Relaxed structures from a DFT study of interstitial O at the Σ5 (310)[001] symmetric tilt grain boundary in CsCl-type RuAl

They can include metastable forms and reference structures, such as a clean host or a free molecule. Learned potentials proposed many of the starting structures, and made any amorphous part.

A slab (Al78ORu78, net moment 0.9 μB), relaxed in r2SCAN with the first 24 atoms held:
157
Lattice="8.9491 0 0 0 9.4332 0 0 0 37.64" pbc="T T F"
Al 0.002 8.624 17.707
Al 2.985 8.624 17.707
Al 5.968 8.624 17.707
Ru 1.493 3.805 18.046
Ru 4.476 3.805 18.046
Ru 7.459 3.805 18.046
Al 0.002 1.776 18.647
Al 2.985 1.776 18.647
Al 5.968 1.776 18.647
Ru 0.002 6.536 18.913
Ru 2.985 6.536 18.913
Ru 5.968 6.536 18.913
Ru 1.493 8.679 19.827
Ru 4.476 8.679 19.827
Ru 7.459 8.679 19.827
Al 0.002 4.094 20.071
Al 2.985 4.094 20.071
Al 5.968 4.094 20.071
Ru 1.493 5.921 20.908
Ru 4.476 5.921 20.908
Ru 7.459 5.921 20.908
Al 0.002 0.979 21.171
Al 2.985 0.979 21.171
Al 5.968 0.979 21.171
O 1.494 2.861 5.458
Ru 3.119 2.758 6.405
Ru 8.818 2.756 6.405
Ru 5.97 2.762 6.507
Ru 1.495 0.972 7.518
Ru 4.472 0.972 7.507
Ru 7.465 0.972 7.509
Al 2.989 5.358 7.632
Al 5.969 5.387 7.612
Al 8.947 5.358 7.632
Ru 1.494 3.515 8.368
Ru 4.495 3.551 8.411
Ru 7.442 3.551 8.411
Al 0.023 8.418 8.42
Al 2.965 8.418 8.42
Al 5.968 8.407 8.433
Ru 1.494 6.485 9.226
Ru 4.471 6.497 9.226
Ru 7.466 6.497 9.226
Al 2.99 1.709 9.443
Al 5.968 1.694 9.447
Al 8.947 1.709 9.443
Al 0.013 4.636 10.329
Al 2.974 4.636 10.328
Al 5.968 4.659 10.343
Ru 1.494 9.29 10.313
Ru 4.473 9.277 10.314
Ru 7.463 9.276 10.313
Ru 1.494 2.732 11.225
Ru 4.479 2.735 11.226
Ru 7.458 2.735 11.225
Al 0.01 7.405 11.21
Al 2.978 7.405 11.21
Al 5.968 7.403 11.211
Al 0 0.842 12.195
Al 2.987 0.843 12.195
Al 5.968 0.841 12.193
Ru 1.494 5.557 12.2
Ru 4.472 5.56 12.198
Ru 7.464 5.56 12.198
Al 0.001 3.639 13.099
Al 2.985 3.639 13.099
Al 5.968 3.643 13.099
Ru 1.493 8.38 13.115
Ru 4.477 8.379 13.116
Ru 7.459 8.379 13.116
Ru 1.493 1.784 14.082
Ru 4.478 1.783 14.086
Ru 7.458 1.784 14.086
Al 0.001 6.536 14.094
Al 2.985 6.536 14.094
Al 5.968 6.533 14.091
Ru 1.493 4.601 14.954
Ru 4.476 4.601 14.955
Ru 7.459 4.601 14.956
Al 0.001 9.306 14.992
Al 2.985 9.306 14.992
Al 5.968 9.305 14.994
Al 0.002 2.808 15.983
Al 2.985 2.808 15.983
Al 5.968 2.809 15.985
Ru 1.493 7.439 16.048
Ru 4.476 7.439 16.049
Ru 7.459 7.439 16.05
Al 0.002 5.479 16.721
Al 2.984 5.479 16.721
Al 5.967 5.479 16.721
Ru 1.493 0.942 16.871
Ru 4.476 0.942 16.873
Ru 7.46 0.942 16.873
Ru 1.493 2.96 21.758
Ru 4.476 2.96 21.758
Ru 7.46 2.959 21.758
Al 0.001 7.744 21.859
Al 2.985 7.744 21.859
Al 5.968 7.744 21.859
Al 0.002 4.818 22.831
Al 2.985 4.818 22.831
Al 5.968 4.818 22.831
Ru 1.493 0.104 22.896
Ru 4.476 0.104 22.896
Ru 7.459 0.104 22.896
Ru 1.493 6.716 23.721
Ru 4.476 6.716 23.721
Ru 7.459 6.716 23.721
Al 0.002 2.025 23.753
Al 2.985 2.025 23.753
Al 5.968 2.025 23.753
Ru 1.494 3.871 24.693
Ru 4.477 3.871 24.693
Ru 7.46 3.871 24.693
Al 0.002 8.561 24.753
Al 2.985 8.561 24.753
Al 5.968 8.561 24.753
Al 0.003 5.782 25.607
Al 2.986 5.782 25.607
Al 5.969 5.782 25.607
Ru 1.494 1.042 25.653
Ru 4.477 1.042 25.653
Ru 7.46 1.042 25.653
Al 0.003 2.914 26.589
Al 2.986 2.914 26.589
Al 5.969 2.914 26.589
Ru 1.494 7.639 26.611
Ru 4.477 7.639 26.611
Ru 7.46 7.639 26.611
Al 0.004 0.091 27.541
Al 2.987 0.091 27.541
Al 5.97 0.091 27.541
Ru 1.495 4.809 27.464
Ru 4.478 4.809 27.464
Ru 7.461 4.809 27.464
Ru 1.496 2.013 28.548
Ru 4.479 2.013 28.548
Ru 7.462 2.013 28.548
Al 0.003 6.653 28.464
Al 2.986 6.653 28.464
Al 5.969 6.653 28.464
Al 0.004 3.894 29.334
Al 2.986 3.894 29.334
Al 5.97 3.894 29.334
Ru 1.496 8.554 29.495
Ru 4.479 8.554 29.495
Ru 7.462 8.554 29.495
Al 0.003 0.944 30.169
Al 2.986 0.944 30.169
Al 5.969 0.944 30.169
Ru 1.496 5.667 30.341
Ru 4.479 5.667 30.341
Ru 7.462 5.667 30.341
Al 0.003 7.44 31.14
Al 2.986 7.44 31.14
Al 5.969 7.441 31.14

A slab (Al78ORu78, net moment 3.8 μB), relaxed in r2SCAN with the first 24 atoms held:
157
Lattice="8.9491 0 0 0 9.4332 0 0 0 37.64" pbc="T T F"
Al 0.002 8.624 17.707
Al 2.985 8.624 17.707
Al 5.968 8.624 17.707
Ru 1.493 3.805 18.046
Ru 4.476 3.805 18.046
Ru 7.459 3.805 18.046
Al 0.002 1.776 18.647
Al 2.985 1.776 18.647
Al 5.968 1.776 18.647
Ru 0.002 6.536 18.913
Ru 2.985 6.536 18.913
Ru 5.968 6.536 18.913
Ru 1.493 8.679 19.827
Ru 4.476 8.679 19.827
Ru 7.459 8.679 19.827
Al 0.002 4.094 20.071
Al 2.985 4.094 20.071
Al 5.968 4.094 20.071
Ru 1.493 5.921 20.908
Ru 4.476 5.921 20.908
Ru 7.459 5.921 20.908
Al 0.002 0.979 21.171
Al 2.985 0.979 21.171
Al 5.968 0.979 21.171
Ru 3.015 2.836 6.493
Ru 5.942 2.831 6.493
Ru 0.005 2.911 6.463
O 0.004 9.238 6.905
Ru 1.582 1.025 7.393
Ru 7.374 1.024 7.393
Ru 4.476 1.011 7.5
Al 0.003 5.386 7.59
Al 2.982 5.377 7.596
Al 5.972 5.376 7.597
Ru 1.493 3.551 8.428
Ru 4.477 3.564 8.436
Ru 7.461 3.551 8.427
Al 0.003 8.286 8.411
Al 3.018 8.401 8.424
Al 5.936 8.402 8.423
Ru 1.511 6.47 9.236
Ru 4.478 6.47 9.245
Ru 7.444 6.47 9.236
Al 0.003 1.708 9.431
Al 2.991 1.714 9.451
Al 5.962 1.714 9.451
Al 0.002 4.649 10.349
Ru 1.489 9.278 10.262
Ru 4.477 9.282 10.314
Ru 7.465 9.277 10.261
Al 2.982 4.64 10.356
Al 5.972 4.64 10.356
Ru 1.49 2.725 11.23
Ru 4.477 2.732 11.24
Ru 7.463 2.726 11.229
Al 0.003 7.406 11.204
Al 2.986 7.405 11.211
Al 5.968 7.405 11.211
Al 0.002 0.832 12.18
Al 2.978 0.835 12.188
Al 5.976 0.836 12.187
Ru 1.491 5.56 12.209
Ru 4.477 5.558 12.209
Ru 7.462 5.56 12.209
Al 0.002 3.638 13.105
Al 2.981 3.639 13.106
Al 5.972 3.639 13.106
Ru 1.492 8.381 13.106
Ru 4.477 8.381 13.115
Ru 7.461 8.381 13.106
Ru 1.492 1.78 14.084
Ru 4.476 1.779 14.083
Ru 7.461 1.781 14.084
Al 0.002 6.539 14.096
Al 2.985 6.538 14.095
Al 5.968 6.538 14.095
Ru 1.492 4.602 14.959
Ru 4.476 4.601 14.957
Ru 7.46 4.602 14.959
Al 0.002 9.305 14.989
Al 2.983 9.305 14.991
Al 5.97 9.305 14.991
Al 0.002 2.808 15.984
Al 2.985 2.808 15.982
Al 5.968 2.808 15.982
Ru 1.493 7.442 16.045
Ru 4.476 7.44 16.049
Ru 7.46 7.442 16.046
Al 0.002 5.481 16.722
Al 2.985 5.48 16.721
Al 5.968 5.48 16.722
Ru 1.493 0.942 16.872
Ru 4.476 0.942 16.872
Ru 7.46 0.942 16.872
Ru 1.493 2.96 21.758
Ru 4.476 2.959 21.757
Ru 7.46 2.96 21.757
Al 0.001 7.744 21.859
Al 2.985 7.744 21.859
Al 5.967 7.744 21.859
Al 0.002 4.818 22.831
Al 2.985 4.818 22.831
Al 5.968 4.818 22.831
Ru 1.493 0.104 22.896
Ru 4.476 0.104 22.896
Ru 7.459 0.104 22.896
Ru 1.493 6.716 23.721
Ru 4.476 6.716 23.721
Ru 7.459 6.716 23.721
Al 0.002 2.025 23.753
Al 2.985 2.025 23.753
Al 5.968 2.025 23.753
Ru 1.494 3.871 24.693
Ru 4.477 3.871 24.693
Ru 7.46 3.871 24.693
Al 0.002 8.561 24.753
Al 2.985 8.561 24.753
Al 5.968 8.561 24.753
Al 0.003 5.782 25.607
Al 2.986 5.782 25.607
Al 5.969 5.782 25.607
Ru 1.494 1.042 25.653
Ru 4.477 1.042 25.653
Ru 7.46 1.042 25.653
Al 0.003 2.914 26.589
Al 2.986 2.914 26.589
Al 5.969 2.914 26.589
Ru 1.494 7.639 26.612
Ru 4.477 7.639 26.612
Ru 7.46 7.639 26.611
Al 0.004 0.091 27.541
Al 2.987 0.091 27.541
Al 5.97 0.091 27.541
Ru 1.495 4.809 27.464
Ru 4.478 4.809 27.464
Ru 7.461 4.809 27.464
Ru 1.496 2.013 28.548
Ru 4.479 2.013 28.548
Ru 7.462 2.013 28.548
Al 0.003 6.653 28.464
Al 2.986 6.653 28.464
Al 5.969 6.653 28.464
Al 0.004 3.894 29.334
Al 2.986 3.894 29.334
Al 5.97 3.894 29.334
Ru 1.496 8.554 29.495
Ru 4.479 8.554 29.495
Ru 7.462 8.554 29.495
Al 0.003 0.944 30.169
Al 2.986 0.944 30.169
Al 5.969 0.944 30.169
Ru 1.496 5.667 30.341
Ru 4.479 5.667 30.341
Ru 7.462 5.667 30.341
Al 0.003 7.44 31.14
Al 2.986 7.44 31.14
Al 5.969 7.44 31.14

A slab (Al78ORu78, net moment 1.6 μB), relaxed in r2SCAN with the first 24 atoms held:
157
Lattice="8.9491 0 0 0 9.4332 0 0 0 37.64" pbc="T T F"
Al 0.002 8.624 17.707
Al 2.985 8.624 17.707
Al 5.968 8.624 17.707
Ru 1.493 3.805 18.046
Ru 4.476 3.805 18.046
Ru 7.459 3.805 18.046
Al 0.002 1.776 18.647
Al 2.985 1.776 18.647
Al 5.968 1.776 18.647
Ru 0.002 6.536 18.913
Ru 2.985 6.536 18.913
Ru 5.968 6.536 18.913
Ru 1.493 8.679 19.827
Ru 4.476 8.679 19.827
Ru 7.459 8.679 19.827
Al 0.002 4.094 20.071
Al 2.985 4.094 20.071
Al 5.968 4.094 20.071
Ru 1.493 5.921 20.908
Ru 4.476 5.921 20.908
Ru 7.459 5.921 20.908
Al 0.002 0.979 21.171
Al 2.985 0.979 21.171
Al 5.968 0.979 21.171
Ru 0.004 2.745 6.478
Ru 3.014 2.726 6.491
Ru 5.942 2.726 6.491
Ru 4.478 0.941 7.481
Ru 1.49 0.951 7.491
Ru 7.467 0.951 7.491
Al 0.002 5.388 7.608
Al 2.978 5.395 7.607
Al 5.976 5.395 7.608
Ru 1.494 3.553 8.385
Ru 4.477 3.56 8.379
Ru 7.46 3.553 8.384
Al 0.003 8.407 8.427
Al 2.979 8.403 8.436
Al 5.975 8.403 8.436
Ru 1.492 6.488 9.236
Ru 4.477 6.486 9.233
Ru 7.463 6.488 9.236
Al 0.003 1.703 9.437
Al 2.983 1.7 9.435
Al 5.971 1.701 9.435
Al 0.002 4.638 10.334
Al 2.983 4.641 10.336
Al 5.971 4.641 10.336
Ru 1.493 9.276 10.32
Ru 4.477 9.276 10.316
Ru 7.462 9.277 10.32
Ru 1.494 2.732 11.219
Ru 4.477 2.733 11.215
Ru 7.459 2.732 11.219
Al 0.002 7.401 11.218
Al 2.985 7.401 11.216
Al 5.969 7.401 11.216
Al 0.002 0.844 12.197
Al 2.986 0.844 12.194
Al 5.967 0.844 12.194
Ru 1.493 5.554 12.2
Ru 4.477 5.555 12.198
Ru 7.46 5.554 12.2
Al 0.002 3.637 13.099
Al 2.986 3.637 13.098
Al 5.967 3.637 13.097
Ru 1.494 8.38 13.118
Ru 4.476 8.38 13.117
Ru 7.459 8.38 13.118
Ru 1.494 1.783 14.085
Ru 4.476 1.784 14.085
Ru 7.458 1.783 14.085
Al 0.002 6.535 14.093
Al 2.985 6.535 14.092
Al 5.967 6.535 14.092
Ru 1.493 4.601 14.955
Ru 4.476 4.601 14.954
Ru 7.459 4.601 14.954
Al 0.002 9.307 14.994
Al 2.986 9.306 14.994
Al 5.967 9.306 14.994
Al 0.002 2.809 15.983
Al 2.985 2.809 15.983
Al 5.968 2.809 15.983
Ru 1.493 7.44 16.049
Ru 4.476 7.439 16.048
Ru 7.459 7.439 16.048
Al 0.001 5.479 16.72
Al 2.985 5.479 16.721
Al 5.968 5.479 16.72
Ru 1.494 0.942 16.873
Ru 4.476 0.942 16.873
Ru 7.46 0.942 16.873
Ru 1.493 2.958 21.752
Ru 4.477 2.96 21.757
Ru 7.459 2.96 21.757
Al 0.002 7.744 21.86
Al 2.984 7.744 21.86
Al 5.968 7.743 21.86
Al 0.002 4.818 22.83
Al 2.984 4.819 22.83
Al 5.968 4.819 22.831
Ru 1.493 0.106 22.897
Ru 4.477 0.105 22.896
Ru 7.458 0.104 22.896
Ru 1.493 6.716 23.722
Ru 4.476 6.715 23.723
Ru 7.459 6.714 23.722
Al 2.988 2.024 23.754
Al 5.968 2.027 23.751
Al 8.948 2.024 23.754
Ru 1.494 3.87 24.688
Ru 4.477 3.871 24.691
Ru 7.459 3.871 24.691
Al 2.99 8.562 24.752
Al 5.968 8.559 24.753
Al 8.946 8.562 24.752
Ru 1.494 1.042 25.647
Al 0.001 5.778 25.607
Al 2.987 5.778 25.607
Al 5.969 5.778 25.609
Ru 4.487 1.041 25.656
Ru 7.451 1.042 25.656
Al 2.992 2.914 26.584
Al 5.969 2.917 26.594
Al 8.946 2.915 26.583
Ru 1.494 7.637 26.596
Ru 4.482 7.636 26.616
Ru 7.455 7.637 26.616
Al 3.008 0.098 27.526
Al 8.932 0.096 27.526
Ru 1.495 4.808 27.463
Ru 4.483 4.811 27.473
Ru 7.455 4.81 27.473
Al 5.969 0.08 27.571
Ru 1.494 2.003 28.52
Al 2.994 6.65 28.462
Al 5.97 6.663 28.488
Al 8.944 6.651 28.461
Ru 4.48 2.015 28.557
Ru 7.46 2.015 28.557
Al 0.017 3.899 29.317
Al 2.973 3.898 29.319
Al 5.969 3.903 29.362
Ru 1.496 8.54 29.384
Ru 7.483 8.55 29.549
Ru 4.455 8.551 29.552
Al 0.035 0.938 30.161
Al 2.954 0.94 30.161
Al 5.97 0.938 30.178
Ru 1.494 5.68 30.293
Ru 4.451 5.688 30.345
Ru 7.49 5.686 30.347
Al 5.971 7.427 31.167
Al 0.05 7.49 31.245
Al 2.939 7.487 31.247
O 1.494 7.118 32.215

A slab (Al78ORu78, net moment 1.6 μB), relaxed in r2SCAN with the first 24 atoms held:
157
Lattice="8.9491 0 0 0 9.4332 0 0 0 37.64" pbc="T T F"
Al 0.002 8.624 17.707
Al 2.985 8.624 17.707
Al 5.968 8.624 17.707
Ru 1.493 3.805 18.046
Ru 4.476 3.805 18.046
Ru 7.459 3.805 18.046
Al 0.002 1.776 18.647
Al 2.985 1.776 18.647
Al 5.968 1.776 18.647
Ru 0.002 6.536 18.913
Ru 2.985 6.536 18.913
Ru 5.968 6.536 18.913
Ru 1.493 8.679 19.827
Ru 4.476 8.679 19.827
Ru 7.459 8.679 19.827
Al 0.002 4.094 20.071
Al 2.985 4.094 20.071
Al 5.968 4.094 20.071
Ru 1.493 5.921 20.908
Ru 4.476 5.921 20.908
Ru 7.459 5.921 20.908
Al 0.002 0.979 21.171
Al 2.985 0.979 21.171
Al 5.968 0.979 21.171
Ru 0.004 2.744 6.478
Ru 3.014 2.725 6.491
Ru 5.941 2.725 6.491
Ru 4.478 0.94 7.481
Ru 7.467 0.95 7.491
Ru 1.49 0.95 7.491
Al 0.002 5.388 7.608
Al 2.978 5.395 7.607
Al 5.976 5.395 7.608
Ru 1.494 3.553 8.384
Ru 4.477 3.559 8.378
Ru 7.46 3.553 8.384
Al 0.002 8.407 8.428
Al 2.979 8.403 8.437
Al 5.975 8.403 8.437
Ru 1.492 6.487 9.236
Ru 4.477 6.486 9.233
Ru 7.463 6.487 9.236
Al 0.003 1.702 9.437
Al 2.983 1.7 9.435
Al 5.971 1.7 9.434
Al 0.002 4.638 10.334
Al 2.983 4.64 10.336
Al 5.971 4.64 10.335
Ru 1.493 9.276 10.32
Ru 4.477 9.276 10.316
Ru 7.462 9.276 10.321
Ru 1.494 2.732 11.219
Ru 4.477 2.732 11.215
Ru 7.459 2.732 11.219
Al 0.002 7.401 11.218
Al 2.985 7.401 11.216
Al 5.968 7.401 11.216
Al 0.002 0.844 12.197
Al 2.986 0.844 12.194
Al 5.967 0.844 12.194
Ru 1.493 5.554 12.2
Ru 4.476 5.555 12.198
Ru 7.46 5.554 12.2
Al 0.002 3.636 13.099
Al 2.986 3.637 13.097
Al 5.967 3.637 13.097
Ru 1.494 8.38 13.118
Ru 4.476 8.38 13.117
Ru 7.459 8.38 13.118
Ru 1.494 1.783 14.085
Ru 4.476 1.783 14.085
Ru 7.458 1.783 14.085
Al 0.002 6.535 14.093
Al 2.985 6.534 14.092
Al 5.967 6.534 14.092
Ru 1.493 4.601 14.954
Ru 4.476 4.601 14.954
Ru 7.459 4.601 14.954
Al 0.002 9.306 14.994
Al 2.986 9.306 14.994
Al 5.967 9.306 14.994
Al 0.002 2.809 15.983
Al 2.985 2.809 15.983
Al 5.968 2.809 15.983
Ru 1.493 7.439 16.049
Ru 4.476 7.439 16.049
Ru 7.459 7.439 16.049
Al 0.001 5.479 16.72
Al 2.984 5.479 16.72
Al 5.967 5.479 16.72
Ru 1.494 0.942 16.873
Ru 4.476 0.942 16.872
Ru 7.46 0.942 16.873
Ru 1.493 2.959 21.755
Ru 4.476 2.959 21.756
Ru 7.459 2.959 21.755
Al 0.002 7.743 21.857
Al 2.985 7.743 21.859
Al 5.968 7.743 21.859
Al 0.002 4.816 22.831
Al 2.985 4.819 22.83
Al 5.968 4.818 22.831
Ru 1.493 0.102 22.894
Ru 4.476 0.103 22.898
Ru 7.46 0.102 22.895
Ru 1.491 6.715 23.721
Ru 4.476 6.715 23.721
Ru 7.462 6.715 23.721
Al 0.002 2.026 23.751
Al 2.984 2.025 23.751
Al 5.97 2.025 23.75
Ru 1.496 3.873 24.689
Ru 4.477 3.869 24.688
Ru 7.458 3.872 24.689
Al 0.002 8.562 24.758
Al 2.982 8.558 24.755
Al 5.972 8.558 24.755
Ru 1.494 1.041 25.648
Ru 4.477 1.043 25.648
Ru 7.46 1.042 25.648
Al 0.002 5.779 25.608
Al 2.985 5.775 25.608
Al 5.97 5.776 25.608
Al 0.004 2.911 26.579
Al 2.986 2.918 26.585
Al 5.968 2.918 26.585
Ru 1.492 7.635 26.625
Ru 4.477 7.632 26.605
Ru 7.463 7.636 26.626
Al 0.003 0.078 27.536
Al 2.991 0.091 27.526
Al 5.965 0.091 27.526
Ru 1.49 4.813 27.482
Ru 4.478 4.805 27.464
Ru 7.466 4.813 27.481
Ru 1.5 1.987 28.531
Ru 7.456 1.987 28.532
Al 2.983 6.642 28.458
Al 5.972 6.643 28.458
Al 0.003 6.658 28.487
Ru 4.478 2.027 28.556
Al 0.003 3.857 29.271
Al 2.954 3.887 29.328
Al 6.002 3.887 29.327
Ru 1.505 8.543 29.532
Ru 7.451 8.541 29.532
Ru 4.478 8.556 29.456
Al 2.994 0.947 30.163
Al 5.962 0.946 30.164
Al 0.003 0.962 30.153
Ru 4.478 5.643 30.314
Ru 1.451 5.651 30.422
Ru 7.505 5.652 30.423
Al 3.042 7.443 31.107
Al 5.912 7.444 31.109
Al 0.004 7.702 31.211
O 0.003 6.052 31.835
